Relaxed structures from a DFT study of interstitial C near the interface of SiO2 on the polar faces of 4H-SiC

They can include metastable forms and reference structures, such as a clean host or a free molecule. Learned potentials proposed many of the starting structures, and made any amorphous part.

A periodic cell (C92H8O63Si120, charge +2), relaxed in r2SCAN:
283
Lattice="11.0972 0 0 -0.4268 11.089 0 -0.8096 0.6209 25.9901" pbc="T T T"
C 4.089 4.621 0.506
C 4.957 1.619 0.638
C 3.192 7.609 0.614
C 7.984 1.026 0.737
C 1.004 5.291 0.748
C 6.185 6.851 0.695
C 8.3 9.018 0.695
C 2.339 10.548 0.748
C 10.873 0.101 0.763
C 1.909 2.371 0.757
C 10.036 3.05 0.792
C 7.059 3.879 0.777
C 9.203 6.056 0.838
C 0.205 8.275 0.795
C 5.326 9.803 0.777
Si 3.65 2.882 1.236
Si 2.784 5.842 1.181
Si 6.62 2.163 1.348
Si 5.768 5.119 1.301
Si 4.901 8.073 1.33
Si 1.918 8.805 1.338
Si 7.054 10.308 1.274
Si 1.484 0.65 1.38
Si 0.634 3.566 1.396
Si 8.755 4.309 1.41
Si -0.2 6.577 1.448
Si 7.875 7.314 1.36
Si 10.006 9.487 1.379
Si 4.057 11.028 1.36
Si 9.654 1.352 1.503
C 2.777 5.833 3.126
C 6.618 2.14 3.231
C 3.645 2.887 3.158
C 5.753 5.101 3.195
C 7.898 7.311 3.236
C 4.901 8.061 3.211
C 1.929 8.794 3.224
C 7.058 10.301 3.188
C 4.057 11.025 3.235
C 1.492 0.657 3.256
C 9.626 1.378 3.331
C 0.643 3.599 3.265
C 8.758 4.345 3.272
C -0.198 6.562 3.293
C 10.023 9.51 3.256
Si 5.334 3.376 3.841
Si 2.367 4.115 3.822
Si 4.474 6.331 3.825
Si 6.613 8.561 3.837
Si 6.193 0.418 3.858
Si 3.209 1.167 3.854
Si 0.235 1.884 3.922
Si 8.32 2.621 3.894
Si 10.469 4.834 3.897
Si 7.461 5.586 3.86
Si 1.522 7.063 3.852
Si 9.604 7.795 3.892
Si 3.63 9.296 3.861
Si 0.643 10.015 3.878
Si 8.749 10.74 3.898
C 5.337 3.372 5.741
C 2.368 4.117 5.732
C 7.465 5.588 5.748
C 4.478 6.334 5.728
C 1.517 7.065 5.747
C 6.612 8.557 5.735
C 6.193 0.408 5.75
C 3.208 1.164 5.756
C 0.225 1.889 5.794
C 8.32 2.623 5.772
C 10.467 4.841 5.773
C 9.608 7.799 5.772
C 3.63 9.294 5.755
C 0.645 10.02 5.771
C 8.748 10.746 5.778
Si 1.506 0.66 6.4
Si 9.603 1.387 6.386
Si 6.609 2.129 6.375
Si 3.636 2.884 6.383
Si 0.664 3.62 6.381
Si 8.751 4.353 6.374
Si 5.753 5.103 6.36
Si 2.786 5.836 6.381
Si -0.192 6.571 6.373
Si 7.888 7.32 6.364
Si 4.907 8.059 6.369
Si 1.931 8.79 6.387
Si 10.034 9.524 6.398
Si 7.038 10.269 6.392
Si 4.06 11.017 6.385
C 5.75 5.106 8.246
C 7.885 7.327 8.241
C 1.503 0.664 8.291
C 9.602 1.387 8.26
C 6.605 2.122 8.259
C 3.636 2.88 8.285
C 0.669 3.624 8.261
C 8.755 4.353 8.254
C 2.782 5.836 8.282
C -0.189 6.577 8.251
C 4.91 8.058 8.267
C 1.93 8.791 8.28
C 10.034 9.53 8.284
C 7.038 10.274 8.285
C 4.057 11.014 8.284
Si 7.016 3.853 8.836
Si 9.185 6.111 8.829
Si 7.898 0.912 8.909
Si 4.906 1.645 8.93
Si 1.932 2.395 8.921
Si 10.064 3.104 8.85
Si 4.057 4.603 8.914
Si 1.076 5.342 8.911
Si 6.188 6.826 8.887
Si 3.211 7.561 8.914
Si 0.221 8.296 8.901
Si 8.319 9.041 8.902
Si 5.332 9.779 8.915
Si 2.354 10.517 8.912
Si -0.64 11.261 8.905
C 10.076 3.097 10.717
C 7.009 3.844 10.692
C 9.184 6.119 10.683
C 7.903 0.919 10.823
C 1.928 2.404 10.833
C 4.061 4.604 10.828
C 1.074 5.342 10.831
C 6.189 6.825 10.792
C 3.215 7.564 10.826
C 0.215 8.293 10.797
C 8.317 9.042 10.802
C 5.331 9.78 10.825
C 2.347 10.52 10.806
C -0.645 11.271 10.801
C 4.904 1.644 10.863
Si 8.755 4.354 11.103
Si 1.493 0.67 11.41
Si 9.612 1.426 11.44
Si 6.63 2.156 11.437
Si 5.794 5.087 11.384
Si -0.237 6.563 11.402
Si 7.904 7.299 11.392
Si 1.918 8.795 11.418
Si 10.034 9.54 11.396
Si 7.041 10.278 11.434
Si 3.624 2.891 11.484
Si 0.631 3.621 11.458
Si 2.788 5.841 11.454
Si 4.924 8.057 11.455
Si 4.042 10.994 11.469
C 8.762 4.341 12.833
C 1.494 0.673 13.276
C 5.838 5.071 13.282
C -0.267 6.538 13.316
C 7.92 7.273 13.304
C 1.898 8.791 13.3
C 10.033 9.56 13.273
C 7.039 10.283 13.33
C 9.608 1.46 13.421
C 6.645 2.167 13.383
C 0.598 3.629 13.439
C 2.811 5.855 13.377
C 4.942 8.055 13.411
C 4.037 10.977 13.397
C 3.607 2.906 13.453
Si 7.659 5.443 13.798
Si 8.38 2.871 13.871
Si 5.365 3.389 13.925
Si 10.224 4.796 13.851
Si 4.581 6.302 13.906
Si 1.441 7.071 13.902
Si 9.614 7.823 13.868
Si 0.635 10.039 13.888
Si 8.749 10.794 13.911
Si 6.182 0.422 13.957
Si 3.18 1.136 13.962
Si 0.244 1.871 13.997
Si 2.296 4.18 14.037
Si 6.68 8.535 13.964
Si 3.577 9.219 14.018
C 8.747 4.4 15.146
H 1.279 7.133 15.351
O 9.543 7.987 15.509
O 0.689 10.195 15.542
O 6.032 0.434 15.585
O 2.97 1.025 15.604
O 5.495 3.565 15.598
O 4.856 6.161 15.567
O 6.994 8.6 15.61
O 8.745 10.581 15.555
O 0.429 1.647 15.671
O 2.172 4.424 15.697
O 3.364 8.959 15.651
Si 8.492 9.075 16.11
Si 1.541 0.532 16.216
H 8.787 4.413 16.232
Si 5.197 4.871 16.449
H 10.393 1.717 17.045
Si 6.15 0.769 17.134
Si 2.46 5.157 17.101
O 2.471 6.758 17.088
Si 3.108 8.256 17.088
O 7.403 1.776 17.324
O 3.991 4.68 17.525
O 4.841 1.549 17.728
O 6.328 5.135 17.69
O 8.709 9.095 17.7
O 4.571 8.135 17.773
O 1.215 11.481 17.826
O 10.022 1.598 17.938
O 5.963 10.461 17.927
O 2.139 9.098 18.073
Si 8.585 2.135 18.345
O 1.545 4.619 18.324
O 8.657 6.495 18.257
O 8.637 3.793 18.433
Si 7.848 5.158 18.533
Si 5.513 9.091 18.659
Si 8.335 8.014 18.818
Si 1.454 10.291 18.922
O 6.759 8.156 19.099
Si 4.415 2.147 19.163
O 2.839 2.511 19.259
Si 5.494 5.027 19.322
O 5.224 3.49 19.576
Si 1.833 3.706 19.626
O 0.022 9.934 19.573
H 4.549 6.065 19.683
O 8.182 1.534 19.789
O 7 5.294 19.921
O 4.727 9.484 19.997
O 0.374 3.135 20.12
O 9.198 8.246 20.146
O 2.409 10.643 20.209
O 4.887 1.091 20.264
Si 10.081 9.487 20.717
Si 3.965 10.706 20.706
O 2.433 4.546 20.897
O 9.061 10.687 21.115
Si 8.624 0.956 21.225
O 9.424 4.628 21.221
Si -0.39 3.252 21.509
C 8.617 5.286 21.738
O 0.97 6.525 21.746
O 9.679 2.107 21.788
O -0.223 8.918 22.004
O 7.306 0.83 22.145
Si 1.695 5.156 22.218
O 4.463 10.632 22.238
O 0.5 4.027 22.581
Si 0.223 7.57 22.756
Si 5.59 11.469 23.073
O 9.984 6.747 23.227
O 2.572 5.48 23.509
O 5.237 1.563 23.805
O 1.214 7.873 23.982
O 8.896 4.434 24.09
O 4.136 3.684 24.212
O 2.647 1.564 24.347
O 9.814 2.043 24.337
O 5.11 5.98 24.299
O 3.974 8.174 24.257
O 6.714 8.232 24.269
O 2.387 10.094 24.316
O 8.713 10.397 24.31
O 6.161 10.621 24.298
O 0.016 11.234 24.314
Si 9.614 5.862 24.536
Si 3.726 5.157 24.635
Si 4.098 2.189 24.752
Si 5.356 7.503 24.823
Si 2.479 8.545 24.762
Si 7.337 9.662 24.838
Si 1.517 11.305 24.902
Si 9.657 11.62 24.9
Si 8.825 3.103 25.079
O 7.477 2.12 25.32
O -0.053 5.679 25.297
O 8.541 6.726 25.371
H 1.016 3.003 25.652
H 6.29 4.492 25.673
H -0.63 8.849 25.69
H 4.483 10.434 25.675

A periodic cell (C92H8O63Si120, charge +2), relaxed in r2SCAN:
283
Lattice="11.0972 0 0 -0.4268 11.089 0 -0.8096 0.6209 25.9901" pbc="T T T"
C 4.08 4.641 0.501
C 4.946 1.639 0.643
C 3.197 7.636 0.616
C 7.981 1.05 0.726
C 0.994 5.308 0.743
C 6.185 6.869 0.701
C 8.296 9.034 0.698
C 10.867 0.118 0.765
C 1.899 2.392 0.759
C 10.028 3.062 0.801
C 7.05 3.895 0.777
C 9.197 6.067 0.847
C 0.201 8.291 0.796
C 5.321 9.824 0.781
C 2.331 10.571 0.753
Si 3.639 2.906 1.23
Si 2.778 5.867 1.17
Si 6.607 2.181 1.342
Si 5.756 5.138 1.292
Si 4.899 8.094 1.331
Si 1.915 8.827 1.332
Si 7.049 10.33 1.265
Si 1.473 0.67 1.379
Si 0.62 3.585 1.395
Si 8.747 4.319 1.411
Si 7.867 7.336 1.366
Si 9.998 9.506 1.374
Si 4.047 11.05 1.358
Si 9.647 1.37 1.499
Si -0.208 6.599 1.452
C 2.766 5.849 3.124
C 6.608 2.152 3.23
C 3.632 2.902 3.159
C 5.742 5.115 3.193
C 7.888 7.325 3.242
C 4.893 8.076 3.214
C 1.918 8.809 3.224
C 7.048 10.316 3.187
C 4.046 11.04 3.237
C 1.48 0.673 3.259
C 9.614 1.39 3.333
C 0.631 3.613 3.269
C 8.745 4.357 3.276
C -0.208 6.576 3.297
C 10.014 9.523 3.256
Si 5.319 3.391 3.839
Si 2.353 4.132 3.821
Si 4.46 6.347 3.823
Si 6.6 8.579 3.839
Si 6.18 0.433 3.858
Si 3.195 1.184 3.854
Si 0.221 1.899 3.923
Si 8.306 2.634 3.895
Si 10.455 4.848 3.898
Si 7.446 5.599 3.86
Si 1.512 7.08 3.853
Si 9.592 7.812 3.894
Si 3.617 9.312 3.861
Si 0.631 10.031 3.877
Si 8.737 10.755 3.898
C 5.321 3.381 5.739
C 2.352 4.127 5.733
C 7.449 5.598 5.748
C 4.462 6.345 5.726
C 1.503 7.076 5.747
C 6.597 8.568 5.736
C 6.178 0.418 5.75
C 3.192 1.174 5.756
C 0.209 1.898 5.795
C 8.304 2.631 5.772
C 10.451 4.851 5.773
C 9.593 7.809 5.773
C 3.615 9.305 5.756
C 0.63 10.031 5.771
C 8.732 10.755 5.778
Si 1.491 0.668 6.403
Si 9.588 1.395 6.389
Si 6.593 2.136 6.379
Si 3.621 2.892 6.386
Si 0.648 3.628 6.383
Si 8.735 4.361 6.375
Si 5.738 5.11 6.362
Si 2.772 5.844 6.383
Si -0.207 6.579 6.375
Si 7.873 7.328 6.366
Si 4.892 8.067 6.371
Si 1.916 8.799 6.39
Si 10.021 9.532 6.402
Si 7.024 10.278 6.397
Si 4.045 11.026 6.389
C 5.728 5.114 8.243
C -0.21 6.585 8.249
C 7.864 7.335 8.24
C 1.481 0.672 8.291
C 9.579 1.393 8.26
C 6.582 2.128 8.259
C 3.615 2.888 8.283
C 0.646 3.63 8.26
C 8.732 4.36 8.251
C 2.76 5.845 8.279
C 4.888 8.066 8.264
C 1.909 8.8 8.279
C 10.014 9.538 8.284
C 7.016 10.282 8.286
C 4.036 11.023 8.284
Si 6.994 3.857 8.841
Si 9.166 6.116 8.833
Si 7.877 0.917 8.92
Si 4.885 1.651 8.941
Si 1.912 2.4 8.927
Si 10.042 3.107 8.856
Si 4.036 4.608 8.92
Si 1.055 5.347 8.916
Si 6.167 6.832 8.893
Si 3.192 7.567 8.92
Si 0.202 8.301 8.908
Si 8.3 9.046 8.909
Si 5.312 9.784 8.924
Si 2.335 10.523 8.919
Si -0.66 11.266 8.914
C 10.047 3.095 10.717
C 6.979 3.848 10.689
C 9.158 6.122 10.68
C 7.875 0.922 10.826
C 1.901 2.41 10.829
C 4.033 4.611 10.823
C 1.045 5.344 10.822
C 6.162 6.831 10.787
C 3.189 7.569 10.822
C 0.19 8.297 10.796
C 8.292 9.046 10.801
C 5.305 9.785 10.824
C 2.322 10.525 10.804
C -0.672 11.276 10.803
C 4.875 1.651 10.866
Si 8.722 4.36 11.11
Si 1.465 0.678 11.418
Si 5.763 5.096 11.394
Si -0.266 6.565 11.411
Si 7.874 7.303 11.401
Si 1.89 8.803 11.428
Si 10.007 9.545 11.409
Si 7.013 10.281 11.447
Si 9.579 1.428 11.463
Si 6.599 2.164 11.456
Si 3.591 2.904 11.502
Si 0.595 3.624 11.465
Si 2.754 5.847 11.457
Si 4.895 8.064 11.469
Si 4.014 11 11.483
C 8.733 4.334 12.833
C 1.467 0.676 13.271
C 5.806 5.076 13.272
C -0.295 6.534 13.312
C 7.893 7.268 13.297
C 1.871 8.796 13.3
C 10.008 9.557 13.277
C 7.013 10.277 13.331
C 9.576 1.452 13.434
C 6.611 2.17 13.384
C 0.554 3.623 13.411
C 2.768 5.857 13.355
C 4.911 8.053 13.406
C 4.009 10.978 13.398
C 3.569 2.919 13.455
Si 7.624 5.437 13.81
Si 8.343 2.876 13.891
Si 5.332 3.403 13.949
Si 10.185 4.793 13.865
Si 4.534 6.297 13.912
Si 1.411 7.075 13.907
Si 9.585 7.817 13.87
Si 0.609 10.045 13.898
Si 8.719 10.781 13.937
Si 6.155 0.421 13.966
Si 3.153 1.147 13.966
Si 0.215 1.872 14.004
Si 2.23 4.196 14.043
Si 6.65 8.527 13.974
Si 3.548 9.216 14.04
C 8.704 4.404 15.155
H 1.254 7.151 15.354
O 4.734 6.148 15.541
O 9.522 7.961 15.501
O 0.668 10.211 15.543
O 6.028 0.405 15.579
O 2.95 1.034 15.596
O 5.476 3.593 15.582
O 6.973 8.574 15.607
O 8.72 10.539 15.57
O 0.417 1.657 15.664
O 1.952 4.486 15.655
O 3.328 8.936 15.656
Si 8.469 9.03 16.139
Si 1.528 0.546 16.228
H 8.684 4.441 16.239
Si 5.125 4.885 16.48
Si 6.168 0.714 17.141
H 10.375 1.678 17.078
Si 2.357 5.133 17.091
O 2.418 6.745 17.103
Si 3.076 8.234 17.112
O 7.402 1.743 17.312
O 3.832 4.54 17.393
O 6.207 5.262 17.61
O 4.83 1.425 17.73
O 8.723 9.005 17.712
O 4.538 8.138 17.786
O 1.221 11.507 17.827
O 9.989 1.474 17.944
O 6.035 10.387 17.879
O 2.1 9.106 18.064
O 1.463 4.589 18.33
Si 8.577 2.09 18.354
O 8.699 3.73 18.427
O 8.869 6.469 18.533
Si 5.543 9.048 18.651
Si 8.366 7.987 18.905
Si 1.464 10.317 18.928
Si 4.491 2.171 19.13
O 6.767 8.082 19.08
Si 5.7 5.029 19.173
O 2.925 2.559 19.261
Si 8.489 5.08 19.252
O 5.386 3.468 19.392
Si 1.859 3.696 19.633
H 4.653 5.93 19.637
O 0.031 9.997 19.59
O 8.145 1.476 19.786
O 7.074 5.258 19.994
O 4.794 9.522 19.986
O 0.473 3.013 20.161
O 9.13 8.426 20.244
O 2.457 10.657 20.185
O 4.928 1.135 20.281
Si 4.013 10.741 20.679
Si -0.995 9.608 20.769
O 2.414 4.615 20.876
C 9.459 4.858 20.913
O 9.163 10.842 21.235
Si 8.633 1.053 21.259
Si -0.443 3.411 21.423
O 8.959 5.555 21.736
O 9.582 2.288 21.779
O 0.942 6.581 21.777
O -0.154 9.018 22.021
O 7.318 0.872 22.189
Si 1.67 5.192 22.202
O 4.479 10.649 22.229
O 0.491 4.081 22.572
Si 0.243 7.66 22.776
Si 5.594 11.486 23.069
O 10 6.972 23.369
O 2.57 5.508 23.498
O 5.222 1.552 23.837
O 1.27 7.926 23.989
O 8.892 4.484 24.125
O 4.156 3.709 24.227
O 9.813 2.064 24.345
O 5.106 6.006 24.311
O 4.011 8.233 24.271
O 6.738 8.238 24.28
O 2.431 10.153 24.343
O 8.715 10.412 24.325
O 6.154 10.629 24.306
O 0.016 11.239 24.328
O 2.619 1.618 24.368
Si 9.61 5.918 24.518
Si 3.715 5.182 24.608
Si 4.087 2.211 24.748
Si 5.372 7.524 24.82
Si 2.514 8.597 24.759
Si 7.339 9.678 24.83
Si 1.515 11.341 24.9
Si 9.654 11.642 24.891
Si 8.829 3.142 25.065
O 7.476 2.148 25.323
O -0.067 5.688 25.312
O 8.532 6.745 25.402
H 1.002 3.026 25.655
H 6.283 4.505 25.673
H -0.636 8.855 25.69
H 4.482 10.455 25.679

A periodic cell (C92H8O63Si120, charge +2), relaxed in r2SCAN:
283
Lattice="11.0972 0 0 -0.4268 11.089 0 -0.8096 0.6209 25.9901" pbc="T T T"
C 4.865 1.686 0.527
C 4.011 4.637 0.489
C 3.12 7.615 0.613
C 10.797 0.105 0.736
C 7.912 1.043 0.702
C 1.833 2.378 0.73
C 6.995 3.897 0.745
C 0.932 5.299 0.716
C 6.116 6.852 0.667
C 8.217 9.034 0.669
C 5.255 9.819 0.749
C 2.267 10.555 0.722
C 9.972 3.053 0.75
C 9.144 6.069 0.768
C 0.136 8.289 0.781
Si 3.56 2.899 1.221
Si 2.699 5.856 1.189
Si 6.553 2.184 1.3
Si 5.709 5.129 1.294
Si 7.817 7.324 1.327
Si 4.84 8.087 1.321
Si 1.845 8.818 1.338
Si 6.985 10.326 1.265
Si 3.986 11.051 1.309
Si 1.405 0.656 1.362
Si 0.558 3.575 1.374
Si 8.701 4.321 1.37
Si -0.27 6.585 1.42
Si 9.929 9.498 1.366
Si 9.584 1.365 1.478
C 3.582 2.9 3.131
C 2.716 5.842 3.114
C 1.43 0.666 3.233
C 6.549 2.15 3.188
C 0.582 3.608 3.241
C 8.701 4.358 3.235
C 5.692 5.111 3.175
C 7.841 7.318 3.204
C 4.844 8.071 3.192
C 1.869 8.805 3.211
C 9.96 9.52 3.238
C 6.996 10.313 3.171
C 3.999 11.05 3.189
C 9.564 1.389 3.305
C -0.259 6.571 3.266
Si 6.134 0.432 3.841
Si 3.147 1.178 3.839
Si 5.275 3.384 3.827
Si 2.303 4.123 3.815
Si 7.408 5.595 3.843
Si 4.416 6.343 3.82
Si 1.459 7.073 3.846
Si 6.56 8.571 3.825
Si 3.574 9.313 3.844
Si 0.173 1.894 3.91
Si 8.26 2.632 3.869
Si 10.41 4.843 3.883
Si 9.546 7.804 3.879
Si 0.581 10.026 3.871
Si 8.69 10.752 3.889
C 6.142 0.418 5.73
C 3.157 1.172 5.738
C 8.267 2.631 5.747
C 5.286 3.379 5.723
C 2.317 4.124 5.719
C 7.416 5.595 5.729
C 4.428 6.343 5.715
C 1.467 7.073 5.733
C 6.565 8.564 5.719
C 3.583 9.307 5.736
C 0.174 1.896 5.779
C 10.417 4.848 5.756
C 9.559 7.806 5.756
C 0.595 10.029 5.759
C 8.698 10.755 5.763
Si 1.457 0.668 6.399
Si 9.553 1.395 6.381
Si 6.559 2.137 6.371
Si 3.588 2.891 6.381
Si 0.615 3.627 6.379
Si 8.702 4.359 6.368
Si 5.705 5.109 6.356
Si 2.738 5.843 6.38
Si -0.241 6.577 6.37
Si 7.84 7.326 6.359
Si 4.86 8.068 6.365
Si 1.884 8.799 6.384
Si 9.986 9.531 6.395
Si 6.989 10.278 6.388
Si 4.012 11.027 6.383
C 8.715 4.356 8.242
C 5.71 5.11 8.237
C -0.227 6.581 8.243
C 7.846 7.331 8.231
C 1.464 0.671 8.286
C 9.561 1.393 8.251
C 6.564 2.127 8.252
C 3.597 2.885 8.279
C 0.629 3.628 8.255
C 2.743 5.841 8.275
C 4.869 8.064 8.258
C 1.893 8.797 8.273
C 9.996 9.536 8.275
C 6.997 10.28 8.277
C 4.018 11.021 8.278
Si 6.978 3.858 8.839
Si 9.148 6.113 8.829
Si 7.859 0.918 8.915
Si 4.867 1.652 8.94
Si 1.895 2.401 8.93
Si 10.026 3.107 8.855
Si 4.018 4.608 8.922
Si 1.039 5.345 8.917
Si 6.149 6.831 8.889
Si 3.174 7.564 8.921
Si 0.184 8.301 8.904
Si 8.282 9.046 8.902
Si 5.293 9.784 8.922
Si 2.317 10.523 8.919
Si -0.678 11.267 8.91
C 10.048 3.095 10.719
C 6.979 3.849 10.691
C 9.156 6.118 10.678
C 7.872 0.922 10.825
C 1.901 2.409 10.84
C 4.03 4.608 10.832
C 1.047 5.341 10.831
C 6.158 6.829 10.787
C 3.186 7.563 10.832
C 0.188 8.295 10.795
C 8.291 9.044 10.796
C 5.303 9.783 10.828
C 2.321 10.523 10.811
C -0.673 11.274 10.803
C 4.872 1.651 10.872
Si 8.727 4.354 11.113
Si 1.466 0.674 11.424
Si 5.765 5.092 11.399
Si -0.262 6.56 11.408
Si 7.876 7.299 11.394
Si 1.892 8.796 11.432
Si 10.009 9.542 11.403
Si 7.018 10.276 11.442
Si 9.582 1.425 11.46
Si 6.601 2.163 11.456
Si 3.595 2.902 11.515
Si 0.602 3.622 11.478
Si 2.76 5.839 11.479
Si 4.896 8.058 11.473
Si 4.018 10.997 11.488
C 8.742 4.337 12.838
C 1.478 0.676 13.287
C 5.816 5.078 13.283
C -0.281 6.532 13.312
C 7.902 7.27 13.294
C 1.882 8.792 13.313
C 10.019 9.556 13.277
C 7.028 10.273 13.331
C 9.585 1.451 13.444
C 6.622 2.173 13.391
C 2.786 5.853 13.402
C 4.922 8.052 13.423
C 4.027 10.979 13.42
C 3.586 2.921 13.489
C 0.571 3.628 13.453
Si 7.638 5.438 13.809
Si 8.357 2.878 13.894
Si 10.194 4.794 13.873
Si 1.421 7.07 13.924
Si 9.599 7.811 13.854
Si 0.621 10.04 13.902
Si 8.733 10.776 13.94
Si 6.185 0.421 13.966
Si 3.17 1.146 13.979
Si 0.223 1.871 14.018
Si 5.356 3.409 13.977
Si 4.565 6.297 13.951
Si 6.667 8.525 13.977
Si 3.562 9.214 14.047
Si 2.255 4.192 14.102
C 8.715 4.409 15.163
H 1.261 7.139 15.375
O 9.549 7.938 15.489
O 6.14 0.399 15.591
O 2.971 1.026 15.617
O 5.546 3.62 15.613
O 4.839 6.167 15.588
O 7 8.564 15.617
O 0.683 10.201 15.556
O 8.745 10.519 15.58
O 0.423 1.644 15.689
O 3.345 8.942 15.678
O 2.042 4.459 15.756
Si 8.504 9.003 16.134
Si 1.543 0.538 16.226
H 8.694 4.452 16.249
Si 5.266 4.915 16.539
Si 6.333 0.738 17.135
Si 3.109 8.254 17.134
H 10.448 1.596 17.189
Si 2.493 5.132 17.172
O 2.493 6.747 17.154
O 7.55 1.8 17.303
O 3.98 4.583 17.471
O 4.998 1.463 17.718
O 6.386 5.259 17.665
O 8.801 8.939 17.707
O 4.56 8.229 17.84
O 1.235 11.507 17.84
O 6.169 10.416 17.919
O 10.067 1.443 18.069
O 2.087 9.09 18.096
Si 8.676 2.163 18.402
O 1.692 4.643 18.533
O 8.925 3.774 18.559
Si 5.644 9.072 18.67
O 9.091 6.484 18.788
Si 8.443 7.971 18.936
Si 1.523 10.346 18.942
O 6.83 8.027 19.049
Si 4.692 2.198 19.117
O 3.107 2.513 19.251
Si 6.031 5.023 19.265
O 5.578 3.484 19.444
Si 8.877 5.059 19.544
Si 2.049 3.6 19.727
O 0.136 10.037 19.739
O 8.11 1.56 19.801
H 5.012 5.937 19.776
O 4.962 9.546 20.059
O 7.385 5.166 20.166
O 2.582 10.671 20.156
O 5.093 1.146 20.267
O 0.674 2.934 20.265
O 9.083 8.608 20.277
C 1.795 7.095 20.502
O 10.018 4.868 20.719
Si 4.13 10.777 20.67
Si 10.04 9.787 20.782
O 2.688 4.31 21.134
Si 8.627 1.252 21.284
Si -0.376 3.537 21.346
O 1.023 7.082 21.344
O 9.178 11.044 21.271
O 9.577 2.495 21.735
O -0.366 9.156 22.152
O 7.333 1.063 22.256
O 4.488 10.776 22.259
O 0.615 3.936 22.653
Si 2.176 4.363 22.657
Si -0.026 7.842 22.918
Si 6.007 0.581 23.075
O 9.976 6.716 23.125
O 2.451 5.747 23.467
O 5.152 1.817 23.732
O 3.39 3.72 23.906
O 8.842 4.429 24.046
O 1.125 7.896 23.974
O 3.864 8.06 24.239
O 6.571 8.3 24.233
O 2.527 1.478 24.25
O 9.757 2.017 24.297
O 5.032 5.895 24.302
O 2.34 10.064 24.306
O 8.611 10.388 24.285
O 6.068 10.768 24.319
O -0.079 11.139 24.314
Si 9.56 5.835 24.468
Si 3.9 2.223 24.644
Si 3.547 5.296 24.637
Si 5.289 7.468 24.804
Si 2.421 8.534 24.782
Si 7.206 9.728 24.816
Si 1.417 11.244 24.884
Si 9.568 11.602 24.872
Si 8.777 3.1 25.024
O 7.418 2.131 25.286
O -0.11 5.703 25.256
O 8.503 6.751 25.289
H 0.925 3.002 25.626
H 6.233 4.518 25.642
H 4.433 10.44 25.647
H -0.707 8.878 25.676
